Relaxed crystal structures

PbNbSe2 (P-6m2), relaxed in r2SCAN:
{"group": "P-6m2", "cell": {"a": 3.483, "c": 9.378}, "sites": [["Pb", "1a", 0, 0, 0], ["Nb", "1d", "1/3", "2/3", 0.5], ["Se", "2g", 0, 0, 0.3243]]}

PbGeTa2S4 (P-3m1), relaxed in r2SCAN:
{"group": "P-3m1", "cell": {"a": 3.32, "c": 17.4}, "sites": [["Pb", "1a", 0, 0, 0], ["Ge", "1b", 0, 0, 0.5], ["Ta", "2d", "1/3", "2/3", 0.2587], ["S", "2c", 0, 0, 0.1694], ["S", "2c", 0, 0, 0.3481]]}

PbHgMo2S4 (P3m1), relaxed in r2SCAN:
{"group": "P3m1", "cell": {"a": 3.207, "c": 19.654}, "sites": [["Pb", "1a", 0, 0, 0], ["S", "1a", 0, 0, 0.1761], ["Mo", "1b", "1/3", "2/3", 0.2551], ["S", "1a", 0, 0, 0.3338], ["S", "1b", "1/3", "2/3", 0.5057], ["Mo", "1a", 0, 0, 0.5843], ["S", "1b", "1/3", "2/3", 0.663], ["Hg", "1b", "1/3", "2/3", 0.8411]]}

PbHgMo2S4 (P-3m1), relaxed in r2SCAN:
{"group": "P-3m1", "cell": {"a": 3.208, "c": 20.186}, "sites": [["Pb", "1a", 0, 0, 0], ["Hg", "1b", 0, 0, 0.5], ["Mo", "2d", "1/3", "2/3", 0.254], ["S", "2c", 0, 0, 0.1771], ["S", "2c", 0, 0, 0.3306]]}

PbBiSe2 (R-3m), relaxed in r2SCAN:
{"group": "R-3m", "cell": {"a": 4.541, "c": 19.299}, "sites": [["Pb", "3a", 0, 0, 0], ["Bi", "3b", 0, 0, 0.5], ["Se", "6c", 0, 0, 0.2461]]}

PbSnTa2S4 (P-3m1), relaxed in r2SCAN:
{"group": "P-3m1", "cell": {"a": 3.346, "c": 17.729}, "sites": [["Pb", "1a", 0, 0, 0], ["Sn", "1b", 0, 0, 0.5], ["Ta", "2d", "1/3", "2/3", 0.2537], ["S", "2c", 0, 0, 0.1665], ["S", "2c", 0, 0, 0.3408]]}

PbSnTa2S4 (P-3m1), relaxed in PBE:
{"group": "P-3m1", "cell": {"a": 3.36, "c": 17.849}, "sites": [["Pb", "1a", 0, 0, 0], ["Sn", "1b", 0, 0, 0.5], ["Ta", "2d", "1/3", "2/3", 0.2529], ["S", "2c", 0, 0, 0.1662], ["S", "2c", 0, 0, 0.3398]]}

PbSnTa2S4 (Pmm2), no spin, relaxed in r2SCAN:
{"group": "Pmm2", "cell": {"a": 3.342, "b": 8.867, "c": 5.805}, "sites": [["Pb", "1a", 0, 0, 0], ["Sn", "1c", 0.5, 0, 0.4993], ["Ta", "1b", 0, 0.5, 0.3324], ["Ta", "1d", 0.5, 0.5, 0.8285], ["S", "2g", 0, 0.3273, -0.0024], ["S", "2h", 0.5, 0.3245, 0.497]]}
